Relaxed structures from a DFT study of an adlayer of C2H5 on Ir(111)

They can include metastable forms and reference structures, such as a clean host or a free molecule. Learned potentials proposed many of the starting structures, and made any amorphous part.

A slab (C14H35Ir96), relaxed in rev-vdW-DF2 with the first 64 atoms held:
145
Lattice="10.9144 0 0 -5.4572 9.4522 0 0 0 27.5" pbc="T T F"
Ir 1.364 0.788 6
Ir 4.093 0.788 6
Ir 6.822 0.788 6
Ir 9.55 0.788 6
Ir 0 3.151 6
Ir 2.729 3.151 6
Ir 5.457 3.151 6
Ir 8.186 3.151 6
Ir -1.364 5.514 6
Ir 1.364 5.514 6
Ir 4.093 5.514 6
Ir 6.822 5.514 6
Ir -2.729 7.877 6
Ir 0 7.877 6
Ir 2.729 7.877 6
Ir 5.457 7.877 6
Ir 0 0 8.228
Ir 2.729 0 8.228
Ir 5.457 0 8.228
Ir 8.186 0 8.228
Ir -1.364 2.363 8.228
Ir 1.364 2.363 8.228
Ir 4.093 2.363 8.228
Ir 6.822 2.363 8.228
Ir -2.729 4.726 8.228
Ir 0 4.726 8.228
Ir 2.729 4.726 8.228
Ir 5.457 4.726 8.228
Ir -4.093 7.089 8.228
Ir -1.364 7.089 8.228
Ir 1.364 7.089 8.228
Ir 4.093 7.089 8.228
Ir 0 1.575 10.456
Ir 2.729 1.575 10.456
Ir 5.457 1.575 10.456
Ir 8.186 1.575 10.456
Ir -1.364 3.938 10.456
Ir 1.364 3.938 10.456
Ir 4.093 3.938 10.456
Ir 6.822 3.938 10.456
Ir -2.729 6.301 10.456
Ir 0 6.301 10.456
Ir 2.729 6.301 10.456
Ir 5.457 6.301 10.456
Ir -4.093 8.665 10.456
Ir -1.364 8.665 10.456
Ir 1.364 8.665 10.456
Ir 4.093 8.665 10.456
Ir 1.364 0.788 12.684
Ir 4.093 0.788 12.684
Ir 6.822 0.788 12.684
Ir 9.55 0.788 12.684
Ir 0 3.151 12.684
Ir 2.729 3.151 12.684
Ir 5.457 3.151 12.684
Ir 8.186 3.151 12.684
Ir -1.364 5.514 12.684
Ir 1.364 5.514 12.684
Ir 4.093 5.514 12.684
Ir 6.822 5.514 12.684
Ir -2.729 7.877 12.684
Ir 0 7.877 12.684
Ir 2.729 7.877 12.684
Ir 5.457 7.877 12.684
Ir 8.208 0.005 14.917
Ir 10.906 0.003 14.918
Ir 1.351 2.348 14.895
Ir 6.833 2.346 14.931
Ir 9.549 2.347 14.929
Ir 4.095 2.372 14.898
Ir -2.718 4.729 14.897
Ir -0.001 4.741 14.9
Ir 2.737 4.726 14.904
Ir 5.453 4.714 14.899
Ir -4.074 7.084 14.904
Ir -1.357 7.08 14.95
Ir 1.362 7.079 14.901
Ir 4.104 7.107 14.903
Ir -2.719 9.434 14.895
Ir 0 9.434 14.883
Ir 2.704 1.575 17.02
Ir -1.349 3.947 17.044
Ir 1.373 3.914 17.039
Ir 6.822 3.955 17.038
Ir 5.473 6.274 17.046
Ir 1.378 8.655 17.022
Ir 5.47 1.558 17.054
Ir 2.755 6.274 17.051
Ir -4.094 8.653 17.051
Ir 0.02 1.579 17.211
Ir 8.174 1.581 17.244
Ir -2.736 6.293 17.218
Ir 0.039 6.299 17.24
Ir 4.098 8.631 17.196
Ir -1.368 8.698 17.179
Ir 4.101 3.931 17.251
H 5.177 1.07 18.946
C 4.661 0.039 19.061
H 3.126 6.942 19.06
C 3.607 7.963 19.157
C 0.193 1.356 19.32
C 7.968 2.21 19.29
H 7.165 2.97 19.256
C 4.171 3.528 19.345
H 0.996 4.989 19.307
C 0.206 5.756 19.312
C -2.917 6.605 19.32
H -3.582 7.478 19.425
H 0.044 8.869 19.396
H 0.884 0.51 19.451
H 3.541 2.64 19.471
H 8.891 2.778 19.483
H -0.728 5.211 19.518
H 2.779 8.612 19.468
H 10.116 1.003 19.61
H 5.201 3.218 19.581
H -1.922 6.935 19.623
H 2.797 0.85 19.867
H 1.57 2.947 19.922
H 6.554 5.068 19.91
H 5.448 7.138 19.979
H 2.728 4.969 20.144
C 3.654 0.242 20.183
C 0.611 2.502 20.218
H -0.136 3.306 20.238
C 7.522 5.486 20.226
H 6.816 0.642 20.327
C 3.741 4.591 20.335
H -2.671 4.658 20.269
H 4.427 5.441 20.333
H 1.379 7.345 20.281
C 4.645 7.831 20.258
C 7.68 1.303 20.479
C 0.497 6.715 20.457
H -2.2 8.731 20.533
H 5.111 8.79 20.512
H -0.35 7.371 20.699
H 8.539 0.68 20.764
H 4.13 0.744 21.044
H 4.166 7.447 21.177
H 0.724 2.134 21.257
H 7.398 5.869 21.258
H 7.451 1.938 21.355
H 3.745 4.166 21.357
H 0.701 6.121 21.368

A slab (C14H35Ir96), relaxed in rev-vdW-DF2 with the first 64 atoms held:
145
Lattice="10.9144 0 0 -5.4572 9.4522 0 0 0 27.5" pbc="T T F"
Ir 1.364 0.788 6
Ir 4.093 0.788 6
Ir 6.822 0.788 6
Ir 9.55 0.788 6
Ir 0 3.151 6
Ir 2.729 3.151 6
Ir 5.457 3.151 6
Ir 8.186 3.151 6
Ir -1.364 5.514 6
Ir 1.364 5.514 6
Ir 4.093 5.514 6
Ir 6.822 5.514 6
Ir -2.729 7.877 6
Ir 0 7.877 6
Ir 2.729 7.877 6
Ir 5.457 7.877 6
Ir 0 0 8.228
Ir 2.729 0 8.228
Ir 5.457 0 8.228
Ir 8.186 0 8.228
Ir -1.364 2.363 8.228
Ir 1.364 2.363 8.228
Ir 4.093 2.363 8.228
Ir 6.822 2.363 8.228
Ir -2.729 4.726 8.228
Ir 0 4.726 8.228
Ir 2.729 4.726 8.228
Ir 5.457 4.726 8.228
Ir -4.093 7.089 8.228
Ir -1.364 7.089 8.228
Ir 1.364 7.089 8.228
Ir 4.093 7.089 8.228
Ir 0 1.575 10.456
Ir 2.729 1.575 10.456
Ir 5.457 1.575 10.456
Ir 8.186 1.575 10.456
Ir -1.364 3.938 10.456
Ir 1.364 3.938 10.456
Ir 4.093 3.938 10.456
Ir 6.822 3.938 10.456
Ir -2.729 6.301 10.456
Ir 0 6.301 10.456
Ir 2.729 6.301 10.456
Ir 5.457 6.301 10.456
Ir -4.093 8.665 10.456
Ir -1.364 8.665 10.456
Ir 1.364 8.665 10.456
Ir 4.093 8.665 10.456
Ir 1.364 0.788 12.684
Ir 4.093 0.788 12.684
Ir 6.822 0.788 12.684
Ir 9.55 0.788 12.684
Ir 0 3.151 12.684
Ir 2.729 3.151 12.684
Ir 5.457 3.151 12.684
Ir 8.186 3.151 12.684
Ir -1.364 5.514 12.684
Ir 1.364 5.514 12.684
Ir 4.093 5.514 12.684
Ir 6.822 5.514 12.684
Ir -2.729 7.877 12.684
Ir 0 7.877 12.684
Ir 2.729 7.877 12.684
Ir 5.457 7.877 12.684
Ir 8.208 0.007 14.91
Ir 10.907 0.004 14.915
Ir 1.351 2.349 14.9
Ir 6.832 2.348 14.933
Ir 9.549 2.35 14.93
Ir 4.096 2.375 14.901
Ir -2.714 4.733 14.898
Ir 0.001 4.741 14.902
Ir 2.737 4.725 14.898
Ir 5.454 4.714 14.907
Ir -4.068 7.087 14.903
Ir 1.361 7.08 14.9
Ir 4.106 7.105 14.901
Ir -2.716 9.44 14.896
Ir 0.005 9.437 14.88
Ir -1.354 7.081 14.952
Ir 2.698 1.595 17.031
Ir 1.374 3.917 17.044
Ir -1.34 3.955 17.048
Ir 6.833 3.96 17.036
Ir 2.759 6.273 17.038
Ir 5.485 6.289 17.041
Ir -4.085 8.661 17.048
Ir 1.391 8.656 17.023
Ir 5.468 1.562 17.062
Ir 0.004 1.568 17.212
Ir 8.171 1.587 17.24
Ir -2.719 6.299 17.245
Ir 0.054 6.307 17.246
Ir 4.101 8.624 17.181
Ir -1.361 8.713 17.154
Ir 4.091 3.939 17.268
H 5.302 1.112 18.903
C 4.624 0.16 19
H 3.008 7.125 19.111
H 7.13 3.034 19.213
C 3.716 7.99 19.176
C 0.122 1.315 19.323
C 7.922 2.26 19.267
H 1.156 5.142 19.343
C 0.318 5.853 19.334
C 4.521 3.914 19.365
H 5.463 4.476 19.423
C -2.787 6.669 19.354
H -0.103 8.922 19.438
H 0.896 0.548 19.467
H 8.846 2.818 19.467
H -3.554 7.446 19.477
H 10.086 0.873 19.629
H 2.932 1.391 19.613
H 4.772 2.877 19.628
H -0.575 5.263 19.573
H -1.826 7.145 19.556
H 3.115 8.8 19.605
H 5.353 6.671 19.71
H 1.344 3.032 19.794
C 3.564 0.576 20.006
H 3.149 5.447 20.132
C 4.84 7.566 20.098
C 0.451 2.521 20.171
H -0.357 3.265 20.191
H 1.35 7.597 20.207
H 5.591 8.353 20.236
H 6.823 0.628 20.282
H -2.311 4.737 20.28
H 6.88 5.128 20.299
H -2.55 9.182 20.254
C 3.565 4.471 20.407
C -3.029 5.564 20.365
C 0.56 6.87 20.442
C 7.606 1.375 20.469
H 2.729 3.794 20.614
H -0.345 7.427 20.723
H 8.493 0.845 20.845
H 4.03 0.934 20.943
H 4.437 7.31 21.096
H 0.645 2.217 21.218
H 7.252 2.016 21.298
H 4.11 4.606 21.36
H -2.925 5.981 21.386
H 0.885 6.329 21.351

A slab (C14H35Ir96), relaxed in rev-vdW-DF2 with the first 64 atoms held:
145
Lattice="10.9144 0 0 -5.4572 9.4522 0 0 0 27.5" pbc="T T F"
Ir 1.364 0.788 6
Ir 4.093 0.788 6
Ir 6.822 0.788 6
Ir 9.55 0.788 6
Ir 0 3.151 6
Ir 2.729 3.151 6
Ir 5.457 3.151 6
Ir 8.186 3.151 6
Ir -1.364 5.514 6
Ir 1.364 5.514 6
Ir 4.093 5.514 6
Ir 6.822 5.514 6
Ir -2.729 7.877 6
Ir 0 7.877 6
Ir 2.729 7.877 6
Ir 5.457 7.877 6
Ir 0 0 8.228
Ir 2.729 0 8.228
Ir 5.457 0 8.228
Ir 8.186 0 8.228
Ir -1.364 2.363 8.228
Ir 1.364 2.363 8.228
Ir 4.093 2.363 8.228
Ir 6.822 2.363 8.228
Ir -2.729 4.726 8.228
Ir 0 4.726 8.228
Ir 2.729 4.726 8.228
Ir 5.457 4.726 8.228
Ir -4.093 7.089 8.228
Ir -1.364 7.089 8.228
Ir 1.364 7.089 8.228
Ir 4.093 7.089 8.228
Ir 0 1.575 10.456
Ir 2.729 1.575 10.456
Ir 5.457 1.575 10.456
Ir 8.186 1.575 10.456
Ir -1.364 3.938 10.456
Ir 1.364 3.938 10.456
Ir 4.093 3.938 10.456
Ir 6.822 3.938 10.456
Ir -2.729 6.301 10.456
Ir 0 6.301 10.456
Ir 2.729 6.301 10.456
Ir 5.457 6.301 10.456
Ir -4.093 8.665 10.456
Ir -1.364 8.665 10.456
Ir 1.364 8.665 10.456
Ir 4.093 8.665 10.456
Ir 1.364 0.788 12.684
Ir 4.093 0.788 12.684
Ir 6.822 0.788 12.684
Ir 9.55 0.788 12.684
Ir 0 3.151 12.684
Ir 2.729 3.151 12.684
Ir 5.457 3.151 12.684
Ir 8.186 3.151 12.684
Ir -1.364 5.514 12.684
Ir 1.364 5.514 12.684
Ir 4.093 5.514 12.684
Ir 6.822 5.514 12.684
Ir -2.729 7.877 12.684
Ir 0 7.877 12.684
Ir 2.729 7.877 12.684
Ir 5.457 7.877 12.684
Ir 8.208 0.005 14.917
Ir 10.906 0.003 14.918
Ir 1.351 2.348 14.895
Ir 6.833 2.346 14.931
Ir 9.549 2.347 14.928
Ir 4.095 2.372 14.898
Ir -2.718 4.729 14.897
Ir -0.001 4.741 14.9
Ir 2.737 4.727 14.905
Ir 5.453 4.713 14.898
Ir -4.074 7.084 14.904
Ir -1.357 7.08 14.949
Ir 1.362 7.079 14.901
Ir 4.104 7.107 14.903
Ir -2.719 9.434 14.895
Ir 0 9.434 14.883
Ir 2.704 1.575 17.02
Ir -1.35 3.946 17.044
Ir 1.373 3.913 17.039
Ir 6.822 3.955 17.038
Ir 5.473 6.274 17.045
Ir 1.377 8.656 17.021
Ir 5.47 1.558 17.053
Ir 2.755 6.274 17.052
Ir -4.094 8.652 17.051
Ir 0.02 1.579 17.212
Ir 8.174 1.581 17.244
Ir -2.736 6.293 17.218
Ir 0.038 6.299 17.24
Ir 4.098 8.631 17.194
Ir -1.368 8.698 17.179
Ir 4.101 3.931 17.252
H 5.176 1.069 18.946
C 4.66 0.038 19.062
H 3.123 6.937 19.055
C 3.605 7.958 19.153
C 0.192 1.355 19.32
C 7.968 2.208 19.29
H 7.163 2.967 19.257
C 4.169 3.526 19.345
H 0.992 4.985 19.306
C 0.204 5.754 19.311
C -2.918 6.605 19.32
H -3.584 7.477 19.425
H 0.042 8.867 19.398
H 0.884 0.509 19.451
H 3.539 2.637 19.469
H 8.89 2.777 19.484
H -0.731 5.211 19.517
H 2.777 8.607 19.464
H 10.115 1.001 19.61
H 5.2 3.216 19.582
H -1.923 6.935 19.623
H 2.795 0.847 19.868
H 1.569 2.945 19.924
H 6.554 5.066 19.907
H 5.443 7.129 19.974
H 2.725 4.967 20.142
C 3.652 0.24 20.184
C 0.609 2.5 20.22
H -0.138 3.305 20.239
C 7.521 5.485 20.225
H 6.816 0.64 20.327
C 3.737 4.587 20.336
H -2.672 4.658 20.269
H 4.425 5.436 20.339
H 1.382 7.339 20.283
C 4.643 7.825 20.253
C 7.68 1.3 20.478
C 0.497 6.711 20.457
H -2.199 8.729 20.535
H 5.113 8.783 20.505
H -0.348 7.37 20.7
H 8.54 0.676 20.761
H 4.129 0.744 21.045
H 4.164 7.444 21.173
H 0.721 2.132 21.259
H 7.396 5.867 21.257
H 7.452 1.934 21.356
H 3.737 4.159 21.357
H 0.699 6.116 21.368

A slab (C16H40Ir96), relaxed in rev-vdW-DF2 with the first 64 atoms held:
152
Lattice="10.9144 0 0 -5.4572 9.4522 0 0 0 27.5" pbc="T T F"
Ir 1.364 0.788 6
Ir 4.093 0.788 6
Ir 6.822 0.788 6
Ir 9.55 0.788 6
Ir 0 3.151 6
Ir 2.729 3.151 6
Ir 5.457 3.151 6
Ir 8.186 3.151 6
Ir -1.364 5.514 6
Ir 1.364 5.514 6
Ir 4.093 5.514 6
Ir 6.822 5.514 6
Ir -2.729 7.877 6
Ir 0 7.877 6
Ir 2.729 7.877 6
Ir 5.457 7.877 6
Ir 0 0 8.228
Ir 2.729 0 8.228
Ir 5.457 0 8.228
Ir 8.186 0 8.228
Ir -1.364 2.363 8.228
Ir 1.364 2.363 8.228
Ir 4.093 2.363 8.228
Ir 6.822 2.363 8.228
Ir -2.729 4.726 8.228
Ir 0 4.726 8.228
Ir 2.729 4.726 8.228
Ir 5.457 4.726 8.228
Ir -4.093 7.089 8.228
Ir -1.364 7.089 8.228
Ir 1.364 7.089 8.228
Ir 4.093 7.089 8.228
Ir 0 1.575 10.456
Ir 2.729 1.575 10.456
Ir 5.457 1.575 10.456
Ir 8.186 1.575 10.456
Ir -1.364 3.938 10.456
Ir 1.364 3.938 10.456
Ir 4.093 3.938 10.456
Ir 6.822 3.938 10.456
Ir -2.729 6.301 10.456
Ir 0 6.301 10.456
Ir 2.729 6.301 10.456
Ir 5.457 6.301 10.456
Ir -4.093 8.665 10.456
Ir -1.364 8.665 10.456
Ir 1.364 8.665 10.456
Ir 4.093 8.665 10.456
Ir 1.364 0.788 12.684
Ir 4.093 0.788 12.684
Ir 6.822 0.788 12.684
Ir 9.55 0.788 12.684
Ir 0 3.151 12.684
Ir 2.729 3.151 12.684
Ir 5.457 3.151 12.684
Ir 8.186 3.151 12.684
Ir -1.364 5.514 12.684
Ir 1.364 5.514 12.684
Ir 4.093 5.514 12.684
Ir 6.822 5.514 12.684
Ir -2.729 7.877 12.684
Ir 0 7.877 12.684
Ir 2.729 7.877 12.684
Ir 5.457 7.877 12.684
Ir 5.473 0.018 14.929
Ir -1.363 2.364 14.892
Ir 1.363 2.369 14.887
Ir 4.092 2.376 14.927
Ir 6.816 2.361 14.887
Ir -2.712 4.744 14.929
Ir -0.012 4.72 14.927
Ir 2.721 4.702 14.93
Ir 5.457 4.724 14.892
Ir -4.094 7.102 14.927
Ir -1.37 7.088 14.887
Ir 1.366 7.09 14.892
Ir 4.091 7.095 14.887
Ir 2.716 9.446 14.927
Ir 5.449 9.429 14.93
Ir -2.729 9.45 14.892
Ir 8.183 1.53 17.036
Ir -0.037 1.579 17.019
Ir 2.767 1.6 17.036
Ir 6.8 3.969 17.019
Ir -0.003 6.256 17.036
Ir 2.691 6.306 17.018
Ir 5.495 6.327 17.036
Ir -1.386 8.695 17.019
Ir 5.455 1.606 17.225
Ir -1.388 3.91 17.233
Ir 1.336 3.925 17.225
Ir 4.107 3.973 17.233
Ir -2.731 6.332 17.225
Ir 1.341 8.636 17.233
Ir -4.079 8.699 17.233
Ir 4.064 8.652 17.226
H 2.346 1.112 18.932
H 8.394 2.144 18.937
H 5.074 5.838 18.932
H 0.208 6.871 18.937
C 1.503 0.346 19.043
H 0.586 0.99 19.043
C 8.64 3.256 19.048
H 7.626 3.731 19.045
C 4.231 5.071 19.044
H 3.314 5.714 19.043
C 0.454 7.983 19.047
H -0.56 8.46 19.044
C 5.706 1.734 19.335
C 1.351 3.646 19.335
C -2.479 6.458 19.335
C 4.08 8.372 19.336
H 6.581 1.108 19.545
H 6.015 2.768 19.52
H 0.606 2.866 19.522
H 2.329 3.199 19.547
H -1.605 5.832 19.545
H -2.171 7.492 19.521
H 3.334 7.593 19.522
H 5.057 7.925 19.546
H 8.297 0.522 20.134
H 3.7 2.011 20.129
H 0.111 5.248 20.13
H 6.427 6.736 20.127
H 4.256 0.336 20.182
H 10.026 0.878 20.172
H 6.984 5.061 20.179
H 1.84 5.604 20.171
C 9.288 0.078 20.279
C 4.579 1.377 20.281
C 1.101 4.804 20.279
C 7.307 6.102 20.28
C -1.78 3.359 20.491
C 4.392 4.592 20.486
C 0.948 8.086 20.49
C -3.794 9.319 20.486
H -0.821 2.857 20.662
H 5.305 4.011 20.655
H 1.906 7.583 20.661
H -2.881 8.738 20.653
H 3.54 3.988 20.816
H -1.681 4.399 20.82
H -4.645 8.714 20.815
H 1.049 9.126 20.818
H 1.712 0.751 21.147
H 4.441 5.477 21.146
H 8.391 2.876 21.152
H 0.204 7.605 21.152
H 4.903 1.516 21.331
H 1.148 4.458 21.33
H -3.285 6.241 21.331
H 3.879 9.183 21.331

A slab (C16H40Ir96), relaxed in rev-vdW-DF2 with the first 64 atoms held:
152
Lattice="10.9144 0 0 -5.4572 9.4522 0 0 0 27.5" pbc="T T F"
Ir 1.364 0.788 6
Ir 4.093 0.788 6
Ir 6.822 0.788 6
Ir 9.55 0.788 6
Ir 0 3.151 6
Ir 2.729 3.151 6
Ir 5.457 3.151 6
Ir 8.186 3.151 6
Ir -1.364 5.514 6
Ir 1.364 5.514 6
Ir 4.093 5.514 6
Ir 6.822 5.514 6
Ir -2.729 7.877 6
Ir 0 7.877 6
Ir 2.729 7.877 6
Ir 5.457 7.877 6
Ir 0 0 8.228
Ir 2.729 0 8.228
Ir 5.457 0 8.228
Ir 8.186 0 8.228
Ir -1.364 2.363 8.228
Ir 1.364 2.363 8.228
Ir 4.093 2.363 8.228
Ir 6.822 2.363 8.228
Ir -2.729 4.726 8.228
Ir 0 4.726 8.228
Ir 2.729 4.726 8.228
Ir 5.457 4.726 8.228
Ir -4.093 7.089 8.228
Ir -1.364 7.089 8.228
Ir 1.364 7.089 8.228
Ir 4.093 7.089 8.228
Ir 0 1.575 10.456
Ir 2.729 1.575 10.456
Ir 5.457 1.575 10.456
Ir 8.186 1.575 10.456
Ir -1.364 3.938 10.456
Ir 1.364 3.938 10.456
Ir 4.093 3.938 10.456
Ir 6.822 3.938 10.456
Ir -2.729 6.301 10.456
Ir 0 6.301 10.456
Ir 2.729 6.301 10.456
Ir 5.457 6.301 10.456
Ir -4.093 8.665 10.456
Ir -1.364 8.665 10.456
Ir 1.364 8.665 10.456
Ir 4.093 8.665 10.456
Ir 1.364 0.788 12.684
Ir 4.093 0.788 12.684
Ir 6.822 0.788 12.684
Ir 9.55 0.788 12.684
Ir 0 3.151 12.684
Ir 2.729 3.151 12.684
Ir 5.457 3.151 12.684
Ir 8.186 3.151 12.684
Ir -1.364 5.514 12.684
Ir 1.364 5.514 12.684
Ir 4.093 5.514 12.684
Ir 6.822 5.514 12.684
Ir -2.729 7.877 12.684
Ir 0 7.877 12.684
Ir 2.729 7.877 12.684
Ir 5.457 7.877 12.684
Ir 2.736 0 14.921
Ir 1.348 2.349 14.919
Ir 4.077 2.344 14.901
Ir -1.357 2.363 14.921
Ir 6.821 2.362 14.892
Ir -0.016 4.707 14.901
Ir 2.728 4.725 14.892
Ir 5.465 4.726 14.921
Ir 8.17 4.712 14.919
Ir -1.365 7.088 14.892
Ir 1.372 7.089 14.921
Ir 4.077 7.075 14.919
Ir 6.806 7.07 14.901
Ir -0.016 9.438 14.919
Ir 2.713 9.433 14.901
Ir 5.456 9.451 14.893
Ir 5.447 1.521 17.033
Ir 8.159 1.576 17.022
Ir 1.355 3.884 17.033
Ir 4.066 3.939 17.022
Ir -2.739 6.247 17.033
Ir -0.027 6.302 17.022
Ir 4.083 8.61 17.033
Ir -4.12 8.665 17.022
Ir -0.024 1.524 17.222
Ir 2.72 1.591 17.219
Ir 6.798 3.887 17.223
Ir -1.373 3.954 17.219
Ir 2.705 6.25 17.222
Ir 5.448 6.317 17.219
Ir -1.388 8.613 17.223
Ir 1.355 8.681 17.22
H 5.81 2.123 18.992
H 1.714 4.485 18.989
H -2.38 6.849 18.99
H 4.443 9.213 18.991
C 10.073 0.875 19.088
H 9.036 1.281 19.108
C 5.983 3.238 19.09
H 4.945 3.643 19.11
C 1.886 5.6 19.086
H 0.848 6.005 19.105
C -2.206 7.964 19.088
H -3.244 8.37 19.108
C 2.923 1.506 19.331
C -1.17 3.869 19.331
C 5.649 6.231 19.331
C 1.557 8.593 19.331
H 3.95 1.148 19.464
H -0.143 3.51 19.464
H 6.676 5.873 19.465
H 2.583 8.234 19.464
H 2.261 0.68 19.599
H 9.082 3.043 19.598
H 4.987 5.404 19.599
H 0.893 7.768 19.598
H 7.445 1.123 20.115
H 3.349 3.491 20.11
H -0.741 5.852 20.114
H 6.075 8.216 20.11
C 6.777 0.277 20.295
H 5.743 0.644 20.282
C 2.685 2.643 20.293
H 1.65 3.007 20.281
C -1.408 5.005 20.294
H -2.442 5.372 20.28
C 5.41 7.368 20.293
H 4.375 7.732 20.281
C -0.27 1.064 20.494
C 6.555 3.426 20.495
C 2.455 5.789 20.493
C -1.635 8.153 20.493
H 0.751 0.685 20.61
H 7.575 3.044 20.611
H 3.477 5.413 20.609
H -0.615 7.771 20.61
H -0.274 2.117 20.797
H 6.556 4.48 20.797
H 2.448 6.841 20.797
H -1.635 9.206 20.795
H 10.008 0.517 21.212
H 5.917 2.883 21.214
H 1.82 5.239 21.21
H -2.273 7.608 21.212
H 2.887 2.293 21.326
H -1.209 4.653 21.327
H 5.612 7.018 21.326
H 1.519 9.376 21.327

A slab (C16H40Ir96), relaxed in rev-vdW-DF2 with the first 64 atoms held:
152
Lattice="10.9144 0 0 -5.4572 9.4522 0 0 0 27.5" pbc="T T F"
Ir 1.364 0.788 6
Ir 4.093 0.788 6
Ir 6.822 0.788 6
Ir 9.55 0.788 6
Ir 0 3.151 6
Ir 2.729 3.151 6
Ir 5.457 3.151 6
Ir 8.186 3.151 6
Ir -1.364 5.514 6
Ir 1.364 5.514 6
Ir 4.093 5.514 6
Ir 6.822 5.514 6
Ir -2.729 7.877 6
Ir 0 7.877 6
Ir 2.729 7.877 6
Ir 5.457 7.877 6
Ir 0 0 8.228
Ir 2.729 0 8.228
Ir 5.457 0 8.228
Ir 8.186 0 8.228
Ir -1.364 2.363 8.228
Ir 1.364 2.363 8.228
Ir 4.093 2.363 8.228
Ir 6.822 2.363 8.228
Ir -2.729 4.726 8.228
Ir 0 4.726 8.228
Ir 2.729 4.726 8.228
Ir 5.457 4.726 8.228
Ir -4.093 7.089 8.228
Ir -1.364 7.089 8.228
Ir 1.364 7.089 8.228
Ir 4.093 7.089 8.228
Ir 0 1.575 10.456
Ir 2.729 1.575 10.456
Ir 5.457 1.575 10.456
Ir 8.186 1.575 10.456
Ir -1.364 3.938 10.456
Ir 1.364 3.938 10.456
Ir 4.093 3.938 10.456
Ir 6.822 3.938 10.456
Ir -2.729 6.301 10.456
Ir 0 6.301 10.456
Ir 2.729 6.301 10.456
Ir 5.457 6.301 10.456
Ir -4.093 8.665 10.456
Ir -1.364 8.665 10.456
Ir 1.364 8.665 10.456
Ir 4.093 8.665 10.456
Ir 1.364 0.788 12.684
Ir 4.093 0.788 12.684
Ir 6.822 0.788 12.684
Ir 9.55 0.788 12.684
Ir 0 3.151 12.684
Ir 2.729 3.151 12.684
Ir 5.457 3.151 12.684
Ir 8.186 3.151 12.684
Ir -1.364 5.514 12.684
Ir 1.364 5.514 12.684
Ir 4.093 5.514 12.684
Ir 6.822 5.514 12.684
Ir -2.729 7.877 12.684
Ir 0 7.877 12.684
Ir 2.729 7.877 12.684
Ir 5.457 7.877 12.684
Ir 5.477 0.014 14.923
Ir -1.361 2.367 14.917
Ir 1.363 2.375 14.888
Ir 4.093 2.376 14.927
Ir 6.814 2.361 14.892
Ir -2.709 4.743 14.935
Ir -0.002 4.724 14.929
Ir 2.727 4.706 14.927
Ir 5.466 4.724 14.891
Ir -4.087 7.095 14.938
Ir -1.366 7.085 14.889
Ir 1.368 7.091 14.889
Ir 4.099 7.094 14.89
Ir 2.72 9.441 14.908
Ir 5.447 9.433 14.925
Ir -2.732 9.451 14.883
Ir 8.157 1.548 17.037
Ir -0.056 1.585 17.031
Ir 2.766 1.606 17.025
Ir 6.84 3.938 17.044
Ir 0.011 6.27 17.04
Ir 2.701 6.308 17.01
Ir -1.387 8.694 17.01
Ir 5.505 6.316 17.05
Ir 5.439 1.588 17.22
Ir -1.385 3.918 17.21
Ir 1.37 3.942 17.245
Ir 4.148 3.98 17.211
Ir 1.353 8.643 17.23
Ir -4.096 8.704 17.206
Ir 4.054 8.658 17.207
Ir -2.73 6.344 17.257
H 0.447 1.11 18.907
H 2.233 1.185 18.891
H 5.194 5.899 18.905
H 0.337 6.827 18.931
C 1.373 0.433 18.959
C 4.377 5.081 19.019
H -0.505 8.385 19.047
H 3.446 5.683 19.075
C 0.519 7.954 19.063
C 5.497 1.619 19.345
C -1.508 3.671 19.302
C -2.472 6.75 19.348
C 4.039 8.37 19.312
H 7.906 2.156 19.41
C 1.593 3.704 19.358
H 7.257 3.795 19.388
H -2.352 7.839 19.386
H 2.622 3.352 19.463
H 3.306 7.575 19.487
H 5.02 7.937 19.532
H 6.383 1.019 19.564
H 5.742 2.651 19.569
H 0.958 2.856 19.634
H -0.737 2.958 19.61
H -1.49 6.337 19.603
C 8.084 3.171 19.784
H -1.265 4.635 19.751
H 4.049 0.16 20.09
H 8.162 0.418 20.101
H 9.844 0.943 20.099
C 9.189 0.075 20.24
H 3.495 1.838 20.186
H 2.028 5.675 20.202
H 6.439 6.735 20.226
C 4.376 1.191 20.261
H 0.333 5.208 20.342
C 1.42 0.032 20.439
C 4.645 4.587 20.442
C 1.358 4.823 20.354
C -3.467 6.352 20.421
C 0.959 8.055 20.526
H 5.651 4.183 20.586
H 7.384 5.274 20.561
H 3.923 3.821 20.75
H 1.941 7.62 20.734
H -4.867 8.837 20.73
H -3.108 8.97 20.696
H 8.005 3.144 20.892
H 0.965 9.092 20.878
H 1.367 0.943 21.06
H 4.535 5.438 21.138
H 0.222 7.511 21.144
H 4.721 1.247 21.313
H 3.829 9.211 21.297
H 1.545 4.45 21.379
H -3.145 6.777 21.391
